Relaxed structures from a DFT study of CCHCHCO adsorbed on Rh(111) precovered with 6.0 O per nm²

They can include metastable forms and reference structures, such as a clean host or a free molecule. Learned potentials proposed many of the starting structures, and made any amorphous part.

A slab (C4H2O7Rh64), relaxed in rev-vdW-DF2 with the first 32 atoms held:
77
Lattice="10.7803 0 0 -5.3901 9.336 0 0 0 25" pbc="T T F"
Rh 0 1.556 6
Rh 2.695 1.556 6
Rh 5.39 1.556 6
Rh 8.085 1.556 6
Rh -1.347 3.89 6
Rh 1.347 3.89 6
Rh 4.043 3.89 6
Rh 6.738 3.89 6
Rh -2.695 6.224 6
Rh 0 6.224 6
Rh 2.695 6.224 6
Rh 5.39 6.224 6
Rh -4.043 8.558 6
Rh -1.348 8.558 6
Rh 1.348 8.558 6
Rh 4.043 8.558 6
Rh 1.347 0.778 8.2
Rh 4.043 0.778 8.2
Rh 6.738 0.778 8.2
Rh 9.433 0.778 8.2
Rh 0 3.112 8.2
Rh 2.695 3.112 8.2
Rh 5.39 3.112 8.2
Rh 8.085 3.112 8.2
Rh -1.347 5.446 8.2
Rh 1.347 5.446 8.2
Rh 4.043 5.446 8.2
Rh 6.738 5.446 8.2
Rh -2.695 7.78 8.2
Rh 0 7.78 8.2
Rh 2.695 7.78 8.2
Rh 5.39 7.78 8.2
Rh 5.396 0.003 10.318
Rh 6.734 2.337 10.344
Rh 8.074 4.67 10.341
Rh 1.346 7.015 10.345
Rh 6.73 7.003 10.338
Rh 2.699 0.008 10.382
Rh 1.332 2.334 10.396
Rh 4.056 2.334 10.361
Rh 9.421 2.333 10.377
Rh 0.004 4.659 10.357
Rh 2.705 4.668 10.355
Rh -1.354 6.994 10.408
Rh 4.04 6.997 10.391
Rh 2.698 9.334 10.396
Rh 5.39 9.324 10.377
Rh 5.388 4.673 10.46
Rh -1.36 3.894 12.548
Rh 0.006 6.213 12.532
Rh -0.05 1.575 12.603
Rh 2.66 1.562 12.575
Rh 8.078 1.572 12.558
Rh 4.008 3.85 12.595
Rh -4.007 8.613 12.555
Rh -1.36 8.57 12.553
Rh 1.309 8.567 12.559
Rh 5.376 1.539 12.713
Rh 1.295 3.881 12.712
Rh 6.674 3.903 12.721
Rh 2.638 6.24 12.661
Rh 5.346 6.233 12.698
Rh -2.66 6.276 12.658
Rh 4.042 8.637 12.738
O -2.599 4.662 13.838
O 6.8 2.286 13.883
O 2.735 3.042 13.886
O 1.227 5.497 13.91
C 3.926 6.987 13.892
O -4.025 7.137 13.854
O -0.039 9.201 13.863
C 9.9 0.013 14.566
O -0.364 1.15 14.665
C 4.004 7.179 15.316
C 4.312 8.449 15.689
H 3.872 6.344 16.008
H 4.482 8.786 16.714

A slab (C4H2O7Rh64), relaxed in rev-vdW-DF2 with the first 32 atoms held:
77
Lattice="10.7803 0 0 -5.3901 9.336 0 0 0 25" pbc="T T F"
Rh 0 1.556 6
Rh 2.695 1.556 6
Rh 5.39 1.556 6
Rh 8.085 1.556 6
Rh -1.347 3.89 6
Rh 1.347 3.89 6
Rh 4.043 3.89 6
Rh 6.738 3.89 6
Rh -2.695 6.224 6
Rh 0 6.224 6
Rh 2.695 6.224 6
Rh 5.39 6.224 6
Rh -4.043 8.558 6
Rh -1.348 8.558 6
Rh 1.348 8.558 6
Rh 4.043 8.558 6
Rh 1.347 0.778 8.2
Rh 4.043 0.778 8.2
Rh 6.738 0.778 8.2
Rh 9.433 0.778 8.2
Rh 0 3.112 8.2
Rh 2.695 3.112 8.2
Rh 5.39 3.112 8.2
Rh 8.085 3.112 8.2
Rh -1.347 5.446 8.2
Rh 1.347 5.446 8.2
Rh 4.043 5.446 8.2
Rh 6.738 5.446 8.2
Rh -2.695 7.78 8.2
Rh 0 7.78 8.2
Rh 2.695 7.78 8.2
Rh 5.39 7.78 8.2
Rh 6.739 2.34 10.327
Rh 2.704 0.009 10.36
Rh 5.391 -0.001 10.366
Rh 1.342 2.33 10.407
Rh 4.045 2.332 10.367
Rh 9.431 2.324 10.376
Rh -2.693 4.665 10.362
Rh 0.011 4.673 10.366
Rh 2.694 4.672 10.355
Rh 5.383 4.661 10.407
Rh -4.044 7.013 10.354
Rh -1.349 6.999 10.41
Rh 1.347 7.01 10.354
Rh 4.049 6.998 10.374
Rh 2.698 9.323 10.413
Rh 5.389 9.33 10.372
Rh -1.302 3.895 12.542
Rh 3.973 3.864 12.545
Rh -2.763 6.194 12.541
Rh -4.001 8.599 12.527
Rh -0.079 1.538 12.575
Rh 5.436 1.59 12.554
Rh 8.06 1.575 12.552
Rh 2.719 6.257 12.57
Rh 1.294 8.542 12.553
Rh 2.711 1.562 12.715
Rh 1.349 3.913 12.707
Rh 6.737 3.89 12.728
Rh -0.004 6.229 12.705
Rh 5.394 6.219 12.678
Rh -1.362 8.564 12.696
Rh 4.066 8.601 12.739
O 6.74 2.232 13.897
O 2.753 3.157 13.934
O -0.101 4.62 13.914
O 6.8 5.489 13.933
C 3.964 6.933 13.887
O 0.053 7.827 13.924
O -2.79 9.293 13.92
O -0.347 1.118 14.647
C 4.531 9.313 14.562
C 4.047 7.132 15.308
C 4.33 8.413 15.682
H 3.93 6.299 16.005
H 4.475 8.754 16.709

A slab (C4H2O7Rh64), relaxed in rev-vdW-DF2 with the first 32 atoms held:
77
Lattice="10.7803 0 0 -5.3901 9.336 0 0 0 25" pbc="T T F"
Rh 0 1.556 6
Rh 2.695 1.556 6
Rh 5.39 1.556 6
Rh 8.085 1.556 6
Rh -1.347 3.89 6
Rh 1.347 3.89 6
Rh 4.043 3.89 6
Rh 6.738 3.89 6
Rh -2.695 6.224 6
Rh 0 6.224 6
Rh 2.695 6.224 6
Rh 5.39 6.224 6
Rh -4.043 8.558 6
Rh -1.348 8.558 6
Rh 1.348 8.558 6
Rh 4.043 8.558 6
Rh 1.347 0.778 8.2
Rh 4.043 0.778 8.2
Rh 6.738 0.778 8.2
Rh 9.433 0.778 8.2
Rh 0 3.112 8.2
Rh 2.695 3.112 8.2
Rh 5.39 3.112 8.2
Rh 8.085 3.112 8.2
Rh -1.347 5.446 8.2
Rh 1.347 5.446 8.2
Rh 4.043 5.446 8.2
Rh 6.738 5.446 8.2
Rh -2.695 7.78 8.2
Rh 0 7.78 8.2
Rh 2.695 7.78 8.2
Rh 5.39 7.78 8.2
Rh 5.396 0.006 10.342
Rh 6.739 2.335 10.337
Rh 5.395 4.669 10.341
Rh 4.044 7.003 10.319
Rh 0.002 0.008 10.398
Rh 2.704 -0.001 10.357
Rh 8.089 0.009 10.408
Rh -1.331 2.331 10.392
Rh 1.346 2.329 10.371
Rh 4.046 2.337 10.389
Rh 0.006 4.667 10.405
Rh 2.704 4.671 10.374
Rh 8.073 4.654 10.37
Rh -1.358 7.004 10.354
Rh 1.34 6.993 10.361
Rh 6.732 6.991 10.435
Rh 5.385 1.55 12.519
Rh 1.345 8.544 12.537
Rh 4.02 8.522 12.549
Rh -1.326 3.913 12.645
Rh 4.023 3.899 12.568
Rh 1.407 3.96 12.573
Rh -2.688 6.187 12.582
Rh 2.699 6.214 12.583
Rh -4.052 8.54 12.555
Rh 8.079 1.473 12.67
Rh 2.699 1.626 12.674
Rh 6.712 3.881 12.702
Rh 0.022 6.239 12.704
Rh 5.431 6.255 12.736
Rh -1.318 8.567 12.701
Rh -0.004 1.513 12.792
O 6.644 2.202 13.845
C -2.683 9.325 13.815
O 9.367 2.392 13.884
O 5.296 4.626 13.879
O -1.414 5.463 13.9
O 3.937 7.062 13.867
O 0.124 7.839 13.91
C 1.508 2.198 14.274
O 1.42 3.41 14.629
C -3.771 9.155 14.712
C 0.867 1.041 14.866
H -3.902 8.295 15.373
H 0.083 1.167 15.617

A slab (C4H2O7Rh64), relaxed in rev-vdW-DF2 with the first 32 atoms held:
77
Lattice="10.7803 0 0 -5.3901 9.336 0 0 0 25" pbc="T T F"
Rh 0 1.556 6
Rh 2.695 1.556 6
Rh 5.39 1.556 6
Rh 8.085 1.556 6
Rh -1.347 3.89 6
Rh 1.347 3.89 6
Rh 4.043 3.89 6
Rh 6.738 3.89 6
Rh -2.695 6.224 6
Rh 0 6.224 6
Rh 2.695 6.224 6
Rh 5.39 6.224 6
Rh -4.043 8.558 6
Rh -1.348 8.558 6
Rh 1.348 8.558 6
Rh 4.043 8.558 6
Rh 1.347 0.778 8.2
Rh 4.043 0.778 8.2
Rh 6.738 0.778 8.2
Rh 9.433 0.778 8.2
Rh 0 3.112 8.2
Rh 2.695 3.112 8.2
Rh 5.39 3.112 8.2
Rh 8.085 3.112 8.2
Rh -1.347 5.446 8.2
Rh 1.347 5.446 8.2
Rh 4.043 5.446 8.2
Rh 6.738 5.446 8.2
Rh -2.695 7.78 8.2
Rh 0 7.78 8.2
Rh 2.695 7.78 8.2
Rh 5.39 7.78 8.2
Rh 6.741 2.328 10.347
Rh 5.393 4.667 10.325
Rh -1.35 7.01 10.348
Rh 4.045 7.007 10.33
Rh -2.696 9.334 10.338
Rh 5.395 0.005 10.39
Rh 8.087 0.004 10.355
Rh 10.769 0.013 10.409
Rh -1.339 2.326 10.397
Rh 1.345 2.318 10.367
Rh 4.042 2.328 10.398
Rh 0.005 4.654 10.383
Rh 2.694 4.665 10.404
Rh 8.081 4.656 10.375
Rh -4.04 7.003 10.395
Rh 1.343 6.996 10.399
Rh 8.081 1.55 12.644
Rh 1.369 3.912 12.566
Rh 4.034 3.862 12.644
Rh 6.71 3.893 12.572
Rh -2.73 6.192 12.579
Rh -0.057 6.225 12.591
Rh 5.427 6.222 12.601
Rh -4.126 8.494 12.562
Rh -1.376 8.545 12.587
Rh 4.014 8.507 12.572
Rh 5.362 1.545 12.659
Rh 2.66 1.581 12.659
Rh -1.37 3.901 12.661
Rh 2.632 6.219 12.658
Rh 1.277 8.511 12.68
Rh -0.036 1.502 12.818
O 4.084 5.477 13.822
C -2.692 9.252 13.792
O 6.713 0.75 13.869
O 9.326 2.39 13.925
O 5.432 3.141 13.86
O -1.385 5.513 13.889
O 2.719 7.787 13.873
C 1.495 2.148 14.274
O 1.413 3.362 14.624
C -3.775 9.104 14.705
C 0.866 0.99 14.875
H -3.902 8.249 15.374
H 0.094 1.114 15.64

A slab (C4H2O7Rh64), relaxed in rev-vdW-DF2 with the first 32 atoms held:
77
Lattice="10.7803 0 0 -5.3901 9.336 0 0 0 25" pbc="T T F"
Rh 0 1.556 6
Rh 2.695 1.556 6
Rh 5.39 1.556 6
Rh 8.085 1.556 6
Rh -1.347 3.89 6
Rh 1.347 3.89 6
Rh 4.043 3.89 6
Rh 6.738 3.89 6
Rh -2.695 6.224 6
Rh 0 6.224 6
Rh 2.695 6.224 6
Rh 5.39 6.224 6
Rh -4.043 8.558 6
Rh -1.348 8.558 6
Rh 1.348 8.558 6
Rh 4.043 8.558 6
Rh 1.347 0.778 8.2
Rh 4.043 0.778 8.2
Rh 6.738 0.778 8.2
Rh 9.433 0.778 8.2
Rh 0 3.112 8.2
Rh 2.695 3.112 8.2
Rh 5.39 3.112 8.2
Rh 8.085 3.112 8.2
Rh -1.347 5.446 8.2
Rh 1.347 5.446 8.2
Rh 4.043 5.446 8.2
Rh 6.738 5.446 8.2
Rh -2.695 7.78 8.2
Rh 0 7.78 8.2
Rh 2.695 7.78 8.2
Rh 5.39 7.78 8.2
Rh 5.392 0 10.34
Rh 2.703 4.67 10.347
Rh 8.076 4.668 10.344
Rh 1.343 7.014 10.336
Rh 6.73 7 10.334
Rh 2.683 0.007 10.369
Rh 1.343 2.334 10.436
Rh 4.044 2.342 10.355
Rh 6.731 2.334 10.355
Rh 9.427 2.334 10.386
Rh 0.003 4.655 10.367
Rh -1.362 6.989 10.408
Rh 4.041 6.993 10.391
Rh 2.712 9.335 10.373
Rh 5.391 9.327 10.375
Rh 5.393 4.671 10.454
Rh -1.357 3.896 12.55
Rh -4.037 8.573 12.54
Rh 1.345 8.568 12.498
Rh -0.025 1.574 12.608
Rh 8.054 1.556 12.554
Rh 4.01 3.893 12.592
Rh -0.002 6.28 12.56
Rh -1.313 8.54 12.554
Rh 2.671 1.523 12.692
Rh 5.395 1.523 12.68
Rh 1.282 3.898 12.694
Rh 6.676 3.869 12.731
Rh 5.353 6.219 12.706
Rh -2.652 6.269 12.665
Rh 2.644 6.251 12.655
Rh 4.043 8.642 12.742
O -2.608 4.65 13.841
O 4.044 0.652 13.89
O 6.784 2.233 13.912
O 2.729 3.144 13.871
O 1.223 5.517 13.904
C 3.929 6.986 13.891
O -4.017 7.123 13.863
C 9.894 0.011 14.57
O -0.369 1.148 14.668
C 4.007 7.174 15.316
C 4.308 8.446 15.693
H 3.877 6.337 16.005
H 4.477 8.782 16.717

A slab (O6Rh64), relaxed in rev-vdW-DF2 with the first 32 atoms held:
70
Lattice="10.7803 0 0 -5.3901 9.336 0 0 0 25" pbc="T T F"
Rh 0 1.556 6
Rh 2.695 1.556 6
Rh 5.39 1.556 6
Rh 8.085 1.556 6
Rh -1.347 3.89 6
Rh 1.347 3.89 6
Rh 4.043 3.89 6
Rh 6.738 3.89 6
Rh -2.695 6.224 6
Rh 0 6.224 6
Rh 2.695 6.224 6
Rh 5.39 6.224 6
Rh -4.043 8.558 6
Rh -1.348 8.558 6
Rh 1.348 8.558 6
Rh 4.043 8.558 6
Rh 1.347 0.778 8.2
Rh 4.043 0.778 8.2
Rh 6.738 0.778 8.2
Rh 9.433 0.778 8.2
Rh 0 3.112 8.2
Rh 2.695 3.112 8.2
Rh 5.39 3.112 8.2
Rh 8.085 3.112 8.2
Rh -1.347 5.446 8.2
Rh 1.347 5.446 8.2
Rh 4.043 5.446 8.2
Rh 6.738 5.446 8.2
Rh -2.695 7.78 8.2
Rh 0 7.78 8.2
Rh 2.695 7.78 8.2
Rh 5.39 7.78 8.2
Rh 6.733 2.342 10.338
Rh -4.037 7.005 10.345
Rh 0.007 0.005 10.355
Rh 2.705 0.001 10.375
Rh 1.354 2.335 10.384
Rh 4.049 2.324 10.373
Rh 9.426 2.332 10.365
Rh 0.004 4.67 10.37
Rh 2.686 4.659 10.351
Rh 5.385 4.656 10.396
Rh 8.086 4.664 10.367
Rh -1.351 6.996 10.402
Rh 1.343 6.998 10.353
Rh 4.051 6.992 10.368
Rh -0.004 9.334 10.373
Rh 2.679 9.334 10.387
Rh -0.081 1.506 12.511
Rh 2.765 6.255 12.518
Rh 4.04 8.543 12.532
Rh 8.103 1.536 12.597
Rh 5.434 1.575 12.558
Rh -1.302 3.867 12.56
Rh 3.974 3.892 12.561
Rh -2.77 6.195 12.557
Rh 5.363 6.238 12.601
Rh 1.351 8.511 12.574
Rh -4.072 8.59 12.58
Rh 2.702 1.554 12.7
Rh 1.339 3.895 12.715
Rh 6.729 3.887 12.72
Rh 0.002 6.217 12.694
Rh -1.358 8.557 12.678
O 6.756 2.224 13.869
O 2.754 3.152 13.923
O -0.104 4.62 13.915
O 6.692 5.527 13.884
O 0.065 7.817 13.902
O -2.798 9.276 13.898
